Relaxed structures: Fd-3m C(110) on Im-3 CoSb3(110)

6 cells of C(110) on 1 of CoSb3(110), with [1-14] along [1-1-1]; the film is strained by +3.5% and +3.5% in the plane and −0.5% along its normal. The learned potential PET-MAD placed the film on the substrate, for up to three pairs of terminations. DFT then relaxed up to 6 Å on each side of the interface, with the rest of the substrate held and the rest of the film rigid, and the same atoms of each slab alone.

The interface (C132Co16H12Sb48), relaxed in r2SCAN+rVV10:
208
Lattice="7.811 0 0 -2.6037 7.3643 0 0 0 53.76" pbc="T T F"
Co 3.855 0.066 7.156
Sb 2.55 1.949 7.878
Sb 4.385 4.216 7.934
Sb 0.074 5.483 7.938
Sb 5.278 0.052 9.06
Sb 6.793 2.501 9.051
Co 1.281 1.845 10.045
Sb -1.632 6.685 9.955
Sb 1.728 4.322 10.099
Co 3.938 5.501 10.062
Sb 3.483 1.268 11.118
Sb 5.135 3.628 11.175
Sb 0.049 5.488 12.138
Sb 0.03 1.807 12.227
Sb 3.524 6.73 12.247
Co 3.905 0 13.261
Co -1.302 3.682 13.261
Sb 1.694 0.64 14.275
Sb 5.169 5.554 14.275
Sb 5.169 1.868 14.375
Sb 0.039 3.74 15.389
Sb 1.694 6.081 15.389
Co 1.302 1.841 16.45
Sb 3.513 3.039 16.403
Co 3.905 5.523 16.45
Sb 6.902 0.643 16.497
Sb -1.694 4.965 17.511
Sb -0.039 7.306 17.511
Sb 5.246 1.814 18.525
Sb 0.91 3.042 18.625
Sb 2.642 5.493 18.625
Co 3.905 0 19.639
Co -1.302 3.682 19.639
Sb 2.565 1.872 20.653
Sb 4.298 4.322 20.653
Sb -0.039 5.551 20.753
Sb 5.246 0.058 21.767
Sb 6.902 2.399 21.767
Co 1.302 1.841 22.828
Co 3.905 5.523 22.828
Sb -1.694 6.721 22.78
Sb 1.694 4.325 22.875
Sb 3.513 1.283 23.889
Sb 5.169 3.624 23.889
Sb 0.039 5.496 24.902
Sb 0.039 1.811 25.002
Sb 3.513 6.724 25.002
Co 3.905 0 26.016
Co -1.302 3.682 26.016
Sb 5.174 5.582 27.015
Sb 1.692 0.601 27.06
Sb 5.091 1.921 27.123
Sb 0.108 3.683 28.057
Sb 1.646 6.13 28.248
Sb 3.302 3.178 29.029
Sb 6.878 0.721 29.188
Co 1.3 1.77 29.245
Co 3.909 5.593 29.191
Sb 6.015 4.568 30.047
Sb -0.022 7.356 30.765
Sb 5.125 2.115 31.287
Sb 0.927 2.768 31.456
Sb 3.428 6.184 31.565
Co -0.303 5.091 31.846
C 3.237 0.765 33.02
C 0.053 1.178 33.027
C 2.375 3.237 33.03
C 4.955 6.946 33.031
C 6.608 2.09 33.115
C 3.596 2.269 33.053
C 2.636 4.77 33.086
C 1.335 5.641 33.118
C 1.808 7.122 33.099
C -0.795 3.611 33.218
C 5.899 4.55 33.224
C -1.606 5.976 33.157
C 5.335 0.154 34.296
C 2.292 0.477 34.267
C 0.99 1.42 34.272
C 5.734 1.71 34.307
C 4.453 2.623 34.292
C 1.444 2.936 34.314
C 4.834 4.153 34.267
C 3.574 5.086 34.298
C -0.724 6.335 34.337
C 4.039 6.628 34.306
C 0.153 3.866 34.364
C 0.539 5.386 34.374
C 3.162 0.798 35.554
C 0.121 1.1 35.556
C 6.622 2.013 35.571
C 3.59 2.325 35.565
C 2.3 3.241 35.568
C -0.747 3.541 35.587
C 5.761 4.473 35.565
C 2.724 4.782 35.575
C 1.425 5.702 35.59
C -1.62 6.015 35.576
C 4.897 6.93 35.567
C 1.856 7.232 35.569
C 5.325 0.175 36.824
C 2.29 0.483 36.824
C 0.985 1.403 36.824
C 5.761 1.71 36.824
C 4.457 2.63 36.824
C 1.422 2.938 36.824
C 0.118 3.857 36.824
C 4.894 4.165 36.824
C 3.589 5.085 36.824
C 0.554 5.393 36.824
C -0.75 6.312 36.824
C 4.026 6.62 36.824
C 3.155 0.789 38.076
C 0.12 1.097 38.076
C 6.627 2.017 38.076
C 3.592 2.324 38.076
C 2.287 3.244 38.076
C -0.748 3.552 38.076
C 5.759 4.471 38.076
C 2.724 4.779 38.076
C 1.419 5.699 38.076
C -1.616 6.006 38.076
C 4.891 6.926 38.076
C 1.856 7.234 38.076
C 5.325 0.175 39.328
C 2.29 0.483 39.329
C 0.985 1.403 39.328
C 5.761 1.71 39.329
C 4.457 2.63 39.328
C 1.422 2.938 39.329
C 0.118 3.857 39.328
C 4.894 4.165 39.329
C 3.589 5.085 39.328
C 0.554 5.393 39.329
C -0.75 6.312 39.328
C 4.026 6.62 39.329
C 3.155 0.789 40.581
C 0.12 1.097 40.581
C 6.627 2.017 40.581
C 3.592 2.324 40.581
C 2.287 3.244 40.581
C -0.748 3.552 40.581
C 5.759 4.471 40.581
C 2.724 4.779 40.581
C 1.419 5.699 40.581
C -1.616 6.006 40.581
C 4.891 6.926 40.581
C 1.856 7.234 40.581
C 5.325 0.175 41.833
C 2.29 0.483 41.833
C 0.985 1.403 41.833
C 5.761 1.71 41.833
C 4.457 2.63 41.833
C 1.422 2.938 41.833
C 0.118 3.857 41.833
C 4.894 4.165 41.833
C 3.589 5.085 41.833
C 0.554 5.393 41.833
C -0.75 6.312 41.833
C 4.026 6.62 41.833
C 3.154 0.788 43.082
C 0.12 1.096 43.082
C 6.626 2.015 43.082
C 3.592 2.324 43.082
C 2.286 3.243 43.082
C -0.748 3.551 43.082
C 5.758 4.47 43.082
C 2.724 4.779 43.082
C 1.418 5.698 43.082
C -1.616 6.006 43.082
C 4.89 6.925 43.082
C 1.856 7.233 43.082
C 5.33 0.176 44.335
C 2.284 0.481 44.335
C 0.99 1.403 44.335
C 5.756 1.708 44.335
C 4.462 2.631 44.335
C 1.416 2.936 44.335
C 0.122 3.858 44.335
C 4.888 4.163 44.335
C 3.594 5.085 44.335
C 0.548 5.39 44.335
C -0.746 6.313 44.335
C 4.02 6.618 44.335
C 3.183 0.798 45.547
C 0.093 1.086 45.547
C 6.654 2.025 45.547
C 3.564 2.314 45.547
C 2.315 3.252 45.547
C -0.775 3.541 45.547
C 5.786 4.48 45.547
C 2.696 4.769 45.547
C 1.447 5.707 45.547
C -1.643 5.996 45.547
C 4.918 6.935 45.547
C 1.828 7.223 45.547
H 4.983 0.054 46.472
H 2.632 0.604 46.472
H 0.644 1.282 46.472
H 6.104 1.831 46.472
H 4.115 2.509 46.472
H 1.764 3.058 46.472
H -0.224 3.737 46.472
H 5.236 4.286 46.472
H 3.247 4.964 46.472
H 0.896 5.513 46.472
H -1.092 6.191 46.472
H 4.368 6.74 46.472

The strained slab of Fd-3m C(110) alone (C132H12), relaxed in r2SCAN+rVV10:
144
Lattice="7.811 0 0 -2.6037 7.3643 0 0 0 26.88" pbc="T T F"
C 3.098 0.175 6.848
C 7.638 0.395 6.842
C 6.573 1.397 6.845
C 3.293 1.624 6.847
C 2.233 2.631 6.845
C 6.765 2.847 6.848
C 2.424 4.08 6.845
C 1.363 5.086 6.846
C 5.896 5.305 6.849
C 4.835 6.311 6.844
C 1.557 6.535 6.847
C 5.706 3.855 6.85
C 0.847 0.76 7.863
C 5.548 1.039 7.864
C 4.321 1.985 7.864
C 1.21 2.268 7.864
C -0.02 3.213 7.863
C 4.677 3.494 7.865
C 3.449 4.442 7.864
C 0.34 4.722 7.864
C -0.889 5.668 7.867
C 3.812 5.949 7.863
C 2.585 6.896 7.863
C -0.53 7.176 7.865
C 2.985 0.134 9.161
C -0.059 0.438 9.163
C 6.456 1.362 9.16
C 3.413 1.667 9.161
C 2.116 2.588 9.162
C -0.925 2.894 9.162
C 5.588 3.815 9.16
C 2.545 4.119 9.163
C 1.249 5.043 9.162
C -1.794 5.346 9.163
C 4.72 6.269 9.161
C 1.678 6.575 9.16
C 0.811 0.744 10.41
C 5.587 1.052 10.41
C 4.283 1.971 10.41
C 1.248 2.279 10.41
C -0.056 3.199 10.41
C 4.719 3.506 10.41
C 3.415 4.426 10.41
C 0.38 4.734 10.41
C -0.924 5.653 10.41
C 3.852 5.961 10.41
C 2.547 6.881 10.41
C -0.488 7.188 10.41
C 2.981 0.13 11.662
C -0.054 0.438 11.662
C 6.453 1.357 11.662
C 3.418 1.665 11.662
C 2.113 2.585 11.662
C -0.922 2.893 11.662
C 5.585 3.812 11.662
C 2.55 4.12 11.662
C 1.245 5.04 11.662
C -1.79 5.347 11.662
C 4.717 6.267 11.662
C 1.682 6.575 11.662
C 0.811 0.744 12.915
C 5.587 1.052 12.915
C 4.283 1.971 12.915
C 1.248 2.279 12.915
C -0.056 3.199 12.915
C 4.719 3.506 12.915
C 3.415 4.426 12.915
C 0.38 4.734 12.915
C -0.924 5.653 12.915
C 3.852 5.961 12.915
C 2.547 6.881 12.915
C -0.488 7.188 12.915
C 2.981 0.13 14.167
C -0.054 0.438 14.167
C 6.453 1.357 14.167
C 3.418 1.665 14.167
C 2.113 2.585 14.167
C -0.922 2.893 14.167
C 5.585 3.812 14.167
C 2.55 4.12 14.167
C 1.245 5.04 14.167
C -1.79 5.347 14.167
C 4.717 6.267 14.167
C 1.682 6.575 14.167
C 0.811 0.744 15.419
C 5.587 1.052 15.419
C 4.283 1.971 15.419
C 1.248 2.279 15.419
C -0.056 3.199 15.419
C 4.719 3.506 15.419
C 3.415 4.426 15.419
C 0.38 4.734 15.419
C -0.924 5.653 15.419
C 3.852 5.961 15.419
C 2.547 6.881 15.419
C -0.488 7.188 15.419
C 2.98 0.129 16.668
C -0.054 0.437 16.668
C 6.452 1.357 16.668
C 3.418 1.665 16.668
C 2.112 2.584 16.668
C -0.922 2.892 16.668
C 5.584 3.811 16.668
C 2.55 4.12 16.668
C 1.244 5.039 16.668
C -1.79 5.347 16.668
C 4.716 6.266 16.668
C 1.682 6.574 16.668
C 0.816 0.744 17.922
C 5.582 1.049 17.921
C 4.288 1.972 17.922
C 1.242 2.277 17.921
C -0.052 3.199 17.922
C 4.714 3.504 17.921
C 3.42 4.426 17.922
C 0.374 4.731 17.921
C -0.919 5.654 17.922
C 3.846 5.959 17.921
C 2.552 6.881 17.922
C -0.494 7.186 17.921
C 3.009 0.139 19.133
C -0.081 0.427 19.133
C 6.48 1.366 19.133
C 3.39 1.655 19.133
C 2.141 2.594 19.133
C -0.949 2.882 19.133
C 5.612 3.821 19.133
C 2.522 4.109 19.133
C 1.273 5.048 19.133
C -1.817 5.337 19.133
C 4.744 6.276 19.133
C 1.654 6.564 19.133
H 0.47 0.623 20.058
H 5.93 1.172 20.058
H 3.941 1.85 20.058
H 1.59 2.399 20.058
H -0.398 3.078 20.058
H 5.062 3.627 20.058
H 3.073 4.305 20.058
H 0.722 4.854 20.058
H -1.266 5.532 20.058
H 4.194 6.081 20.058
H 2.205 6.76 20.058
H -0.145 7.309 20.058

The interface (C132Co16H12Sb48), relaxed in r2SCAN+rVV10:
208
Lattice="7.811 0 0 -2.6037 7.3643 0 0 0 53.76" pbc="T T F"
Co 3.841 5.29 7.084
Sb 1.929 3.842 7.225
Sb 3.52 1.29 7.923
Sb 5.198 3.575 8.017
Sb 0 1.815 8.955
Sb 3.469 6.766 8.954
Sb 0.364 5.242 9.145
Co -1.289 3.678 10.112
Co 1.286 7.354 10.065
Sb 1.655 0.65 11.021
Sb 5.154 5.577 11.04
Sb 5.184 1.85 11.157
Sb 0.037 3.739 12.22
Sb 1.691 6.09 12.21
Co 1.302 1.841 13.242
Sb 3.513 3.039 13.195
Co 3.905 5.523 13.242
Sb 6.902 0.643 13.289
Sb -1.694 4.965 14.303
Sb -0.039 7.306 14.303
Sb 5.246 1.814 15.317
Sb 0.91 3.042 15.417
Sb 2.642 5.493 15.417
Co 3.905 0 16.431
Co -1.302 3.682 16.431
Sb 2.565 1.872 17.445
Sb 4.298 4.322 17.445
Sb -0.039 5.551 17.545
Sb 5.246 0.058 18.558
Sb 6.902 2.399 18.558
Co 1.302 1.841 19.619
Co 3.905 5.523 19.619
Sb -1.694 6.721 19.572
Sb 1.694 4.325 19.667
Sb 3.513 1.283 20.681
Sb 5.169 3.624 20.681
Sb 0.039 5.496 21.695
Sb 0.039 1.811 21.794
Sb 3.513 6.724 21.794
Co 3.905 0 22.808
Co -1.302 3.682 22.808
Sb 1.694 0.64 23.822
Sb 5.169 5.554 23.822
Sb 5.169 1.868 23.922
Sb 0.039 3.74 24.936
Sb 1.694 6.081 24.936
Sb 6.902 0.643 26.044
Co 1.302 1.841 25.997
Sb 3.513 3.039 25.95
Co 3.905 5.523 25.997
Sb -1.72 4.963 27.019
Sb -0.03 7.317 27.007
Sb 5.282 1.815 28.159
Sb 0.906 3.077 28.183
Sb 2.664 5.498 28.216
Co 6.452 3.764 29.213
Co 1.252 7.361 29.179
Sb -0.51 5.885 29.863
Sb 2.699 2.007 30.088
Sb 4.28 4.338 30.402
Sb -0.908 3.021 31.617
Sb 1.822 6.623 31.741
Sb -2.398 7.048 31.717
Co 1.456 2.316 32.097
C 4.301 0.851 33.273
C 5.679 1.67 33.289
C 1.684 4.364 33.333
C -0.913 4.546 33.256
C 4.276 4.587 33.301
C 0.454 5.303 33.295
C 2.951 5.286 33.325
C 5.585 5.409 33.309
C 6.95 0.827 33.43
C 1.665 0.857 33.444
C 2.937 1.669 33.353
C 0.409 1.674 33.539
C 2.998 2.631 34.548
C 5.614 2.652 34.508
C 4.296 3.545 34.483
C 0.41 6.298 34.525
C 2.982 6.309 34.541
C 1.697 7.241 34.546
C 0.388 2.67 34.628
C 1.697 3.526 34.594
C -0.906 3.579 34.553
C -2.208 6.298 34.572
C -0.903 7.177 34.556
C 4.299 7.201 34.578
C 1.704 0.782 35.82
C 4.299 0.792 35.808
C 6.897 0.786 35.83
C 0.387 1.709 35.848
C 3.008 1.709 35.818
C 5.598 1.715 35.802
C -0.914 4.479 35.811
C 1.703 4.468 35.824
C 4.3 4.471 35.799
C 0.401 5.387 35.812
C 2.995 5.388 35.81
C 5.6 5.384 35.82
C 0.394 2.628 37.071
C 2.997 2.628 37.071
C 5.601 2.628 37.071
C -0.908 3.551 37.071
C 1.695 3.551 37.071
C 4.299 3.551 37.071
C -2.21 6.31 37.071
C 0.394 6.31 37.071
C 2.997 6.31 37.071
C -0.908 7.233 37.071
C 1.695 7.233 37.071
C 4.299 7.233 37.071
C 1.696 0.787 38.324
C 4.299 0.787 38.324
C 6.903 0.787 38.324
C 0.394 1.71 38.324
C 2.997 1.71 38.324
C 5.601 1.71 38.324
C -0.908 4.469 38.324
C 1.696 4.469 38.324
C 4.299 4.469 38.324
C 0.394 5.392 38.324
C 2.997 5.392 38.324
C 5.601 5.392 38.324
C 0.394 2.628 39.576
C 2.997 2.628 39.576
C 5.601 2.628 39.576
C -0.908 3.551 39.576
C 1.695 3.551 39.576
C 4.299 3.551 39.576
C -2.21 6.31 39.576
C 0.394 6.31 39.576
C 2.997 6.31 39.576
C -0.908 7.233 39.576
C 1.695 7.233 39.576
C 4.299 7.233 39.576
C 1.696 0.787 40.828
C 4.299 0.787 40.828
C 6.903 0.787 40.828
C 0.394 1.71 40.828
C 2.997 1.71 40.828
C 5.601 1.71 40.828
C -0.908 4.469 40.828
C 1.696 4.469 40.828
C 4.299 4.469 40.828
C 0.394 5.392 40.828
C 2.997 5.392 40.828
C 5.601 5.392 40.828
C 0.394 2.628 42.08
C 2.997 2.628 42.08
C 5.601 2.628 42.08
C -0.908 3.551 42.08
C 1.695 3.551 42.08
C 4.299 3.551 42.08
C -2.21 6.31 42.08
C 0.394 6.31 42.08
C 2.997 6.31 42.08
C -0.908 7.233 42.08
C 1.695 7.233 42.08
C 4.299 7.233 42.08
C 1.695 0.785 43.329
C 4.299 0.785 43.329
C 6.902 0.785 43.329
C 0.393 1.71 43.33
C 2.997 1.71 43.33
C 5.601 1.71 43.33
C -0.909 4.468 43.329
C 1.695 4.468 43.329
C 4.299 4.468 43.329
C 0.393 5.392 43.33
C 2.997 5.392 43.33
C 5.601 5.392 43.33
C 0.393 2.632 44.583
C 2.996 2.632 44.583
C 5.6 2.632 44.583
C -0.908 3.545 44.583
C 1.695 3.545 44.583
C 4.299 3.545 44.583
C -2.211 6.315 44.583
C 0.393 6.315 44.583
C 2.996 6.315 44.583
C -0.909 7.227 44.583
C 1.695 7.227 44.583
C 4.299 7.227 44.583
C 1.694 0.815 45.794
C 4.298 0.815 45.794
C 6.902 0.815 45.794
C 0.393 1.681 45.794
C 2.997 1.681 45.794
C 5.6 1.681 45.794
C -0.909 4.497 45.794
C 1.695 4.497 45.794
C 4.298 4.497 45.794
C 0.393 5.363 45.794
C 2.997 5.363 45.794
C 5.6 5.363 45.794
H 1.695 0.232 46.719
H 4.298 0.232 46.719
H 6.902 0.232 46.719
H 0.393 2.265 46.719
H 2.997 2.265 46.719
H 5.601 2.265 46.719
H -0.909 3.914 46.719
H 1.695 3.914 46.719
H 4.298 3.914 46.719
H 0.394 5.947 46.719
H 2.997 5.947 46.719
H 5.601 5.947 46.719
